Relaxed structures from a DFT study of these cases:
- a (110) superlattice of perovskite SrTiO3 and LaAlO3; 3 and 1 cation planes in turn, stress-free
- perovskite LaAlO3; stress-free

They can include metastable forms, forms that only their symmetry keeps from distorting, and reference structures, such as a clean host or a free molecule. Many lattices were held, and may come from another functional. Learned potentials proposed many of the starting structures, and made any amorphous part.

A crystal, started in the perovskite structure (AlLaSr3Ti3O12), relaxed in PBEsol with the lattice free:
{"group": "Pmma", "cell": {"a": 7.728, "b": 10.916, "c": 5.466}, "sites": [["Al", "2a", 0, 0, 0], ["La", "2e", 0.25, 0, 0.5053], ["O", "2e", 0.25, 0, 0.9519], ["O", "2f", 0.25, 0.5, 0.9654], ["O", "4k", 0.25, 0.243, 0.5381], ["O", "8l", 0.0182, 0.3737, 0.2512], ["O", "8l", 0.0212, 0.1201, 0.2529], ["Sr", "2f", 0.25, 0.5, 0.4989], ["Sr", "4k", 0.25, 0.2454, 0.0032], ["Ti", "2b", 0, 0.5, 0], ["Ti", "4h", 0, 0.2467, 0.5]]}

A crystal, started in the perovskite structure (AlLaSr3Ti3O12), relaxed in r2SCAN+rVV10 with the lattice free:
{"group": "Pmma", "cell": {"a": 7.747, "b": 10.935, "c": 5.466}, "sites": [["Al", "2a", 0, 0, 0], ["La", "2e", 0.25, 0, 0.5056], ["O", "2e", 0.25, 0, 0.961], ["O", "2f", 0.25, 0.5, 0.9724], ["O", "4k", 0.25, 0.2434, 0.5306], ["O", "8l", 0.0145, 0.3737, 0.2511], ["O", "8l", 0.0169, 0.1201, 0.2523], ["Sr", "2f", 0.25, 0.5, 0.4994], ["Sr", "4k", 0.25, 0.2452, 0.0024], ["Ti", "2b", 0, 0.5, 0], ["Ti", "4h", 0, 0.2469, 0.5]]}

A crystal, started in the perovskite structure (AlLaSr3Ti3O12), relaxed in LDA with the lattice free:
{"group": "P2_1/m", "cell": {"a": 5.415, "b": 7.657, "c": 10.83, "beta": 90.37}, "sites": [["Al", "2b", 0.5, 0, 0], ["La", "2e", 0.0057, 0.75, 0.9999], ["O", "2e", 0.0349, 0.75, 0.7667], ["O", "2e", 0.035, 0.75, 0.2538], ["O", "2e", 0.4571, 0.75, 0.993], ["O", "2e", 0.4673, 0.75, 0.4887], ["O", "4f", 0.2444, 0.0271, 0.8812], ["O", "4f", 0.2466, 0.0278, 0.3751], ["O", "4f", 0.2504, 0.0106, 0.1216], ["O", "4f", 0.2511, 0.0062, 0.6275], ["Sr", "2e", 0.0003, 0.25, 0.5019], ["Sr", "2e", 0.4959, 0.25, 0.7554], ["Sr", "2e", 0.4984, 0.25, 0.2459], ["Ti", "2d", 0.5, 0, 0.5], ["Ti", "4f", 0.0011, 0.0003, 0.2471]]}
